Relaxed surfaces of RhSbBi (P21/c)

Miller indices refer to the conventional cell with roughly a = 6.8 Å, b = 6.7 Å, c = 6.9 Å, beta = 117.0°. A slab's termination, or an adsorbate's site, needn't be the most stable one. Unless it was free, the lattice is the bulk crystal's, which may come from another functional.

A (100) slab with O added as an adsorbate (8 Bi, 1 O, 8 Rh and 8 Sb atoms), relaxed in RPBE with the first 16 atoms held:
25
Lattice="6.8272 0 0 0 6.9698 0 0 0 24.9984" pbc="T T F"
Bi 4.402 1.695 6.056
Bi 5.839 5.18 6.056
Rh 0.001 2.758 6.916
Rh 3.413 6.243 6.916
Sb 0.956 0.298 7.135
Sb 2.458 3.782 7.135
Sb 4.392 0.155 9.11
Sb 5.849 3.64 9.11
Rh 6.795 1.173 9.48
Rh 3.446 4.658 9.48
Bi 2.466 2.149 10.338
Bi 0.948 5.634 10.338
Bi 5.879 1.336 12.161
Bi 4.362 4.821 12.161
Rh 3.381 2.312 13.018
Rh 0.032 5.797 13.018
Sb 0.992 3.327 13.375
Sb 2.414 6.824 13.367
Sb 5.712 6.464 15.344
Sb 4.375 3.147 15.366
Rh 3.392 0.692 15.573
Rh 0.011 4.098 15.583
Bi 2.418 5.276 16.476
O 6.702 0.348 16.847
Bi 1.284 1.978 16.767

A (100) slab with O added as an adsorbate (8 Bi, 1 O, 8 Rh and 8 Sb atoms), relaxed in RPBE with the first 16 atoms held:
25
Lattice="6.8272 0 0 0 6.9698 0 0 0 24.9984" pbc="T T F"
Bi 4.402 1.695 6.056
Bi 5.839 5.18 6.056
Rh 0.001 2.758 6.916
Rh 3.413 6.243 6.916
Sb 0.956 0.298 7.135
Sb 2.458 3.782 7.135
Sb 4.392 0.155 9.11
Sb 5.849 3.64 9.11
Rh 6.795 1.173 9.48
Rh 3.446 4.658 9.48
Bi 2.466 2.149 10.338
Bi 0.948 5.634 10.338
Bi 5.879 1.336 12.161
Bi 4.362 4.821 12.161
Rh 3.381 2.312 13.018
Rh 0.032 5.797 13.018
Sb 0.976 3.327 13.409
Sb 2.42 6.806 13.393
Sb 4.399 3.166 15.333
Sb 5.877 6.855 15.369
Rh 3.385 0.68 15.594
Rh 0.114 4.135 15.687
Bi 1.093 1.821 16.504
Bi 2.6 5.241 16.636
O 6.402 5.696 16.905

A (100) slab (8 Bi, 8 Rh and 8 Sb atoms), relaxed in RPBE with the first 16 atoms held:
24
Lattice="6.8272 0 0 0 6.9698 0 0 0 24.9984" pbc="T T F"
Bi 4.402 1.695 6.056
Bi 5.839 5.18 6.056
Rh 0.001 2.758 6.916
Rh 3.413 6.243 6.916
Sb 0.956 0.298 7.135
Sb 2.458 3.782 7.135
Sb 4.392 0.155 9.11
Sb 5.849 3.64 9.11
Rh 6.795 1.173 9.48
Rh 3.446 4.658 9.48
Bi 2.466 2.149 10.338
Bi 0.948 5.634 10.338
Bi 5.879 1.336 12.161
Bi 4.362 4.821 12.161
Rh 3.381 2.312 13.018
Rh 0.032 5.797 13.018
Sb 0.979 3.332 13.384
Sb 2.434 6.816 13.39
Sb 4.367 3.18 15.363
Sb 5.863 6.662 15.36
Rh 3.412 0.718 15.588
Rh 6.821 4.202 15.583
Bi 0.987 1.779 16.436
Bi 2.415 5.263 16.444

A (100) slab with OH added as an adsorbate (8 Bi, 1 H, 1 O, 8 Rh and 8 Sb atoms), relaxed in RPBE with the first 16 atoms held:
26
Lattice="6.8272 0 0 0 6.9698 0 0 0 24.9984" pbc="T T F"
Bi 4.402 1.695 6.056
Bi 5.839 5.18 6.056
Rh 0.001 2.758 6.916
Rh 3.413 6.243 6.916
Sb 0.956 0.298 7.135
Sb 2.458 3.782 7.135
Sb 4.392 0.155 9.11
Sb 5.849 3.64 9.11
Rh 6.795 1.173 9.48
Rh 3.446 4.658 9.48
Bi 2.466 2.149 10.338
Bi 0.948 5.634 10.338
Bi 5.879 1.336 12.161
Bi 4.362 4.821 12.161
Rh 3.381 2.312 13.018
Rh 0.032 5.797 13.018
Sb 2.426 6.856 13.332
Sb 0.97 3.325 13.362
Sb 4.466 3.044 15.354
Sb 5.895 6.573 15.427
Rh 3.442 0.637 15.574
Rh 0.021 4.091 15.615
Bi 2.449 5.151 16.372
Bi 1.052 1.682 16.467
O 2.565 5.031 18.509
H 3.209 5.681 18.841

A (100) slab with OH added as an adsorbate (8 Bi, 1 H, 1 O, 8 Rh and 8 Sb atoms), relaxed in RPBE with the first 16 atoms held:
26
Lattice="6.8272 0 0 0 6.9698 0 0 0 24.9984" pbc="T T F"
Bi 4.402 1.695 6.056
Bi 5.839 5.18 6.056
Rh 0.001 2.758 6.916
Rh 3.413 6.243 6.916
Sb 0.956 0.298 7.135
Sb 2.458 3.782 7.135
Sb 4.392 0.155 9.11
Sb 5.849 3.64 9.11
Rh 6.795 1.173 9.48
Rh 3.446 4.658 9.48
Bi 2.466 2.149 10.338
Bi 0.948 5.634 10.338
Bi 5.879 1.336 12.161
Bi 4.362 4.821 12.161
Rh 3.381 2.312 13.018
Rh 0.032 5.797 13.018
Sb 0.994 3.325 13.384
Sb 2.418 6.83 13.352
Sb 5.649 6.391 15.315
Sb 4.368 3.144 15.373
Rh 3.383 0.662 15.584
Rh 0.013 4.103 15.593
Bi 2.402 5.271 16.549
Bi 1.399 2.079 16.769
O 6.588 0.404 17.092
H 5.809 0.883 17.44
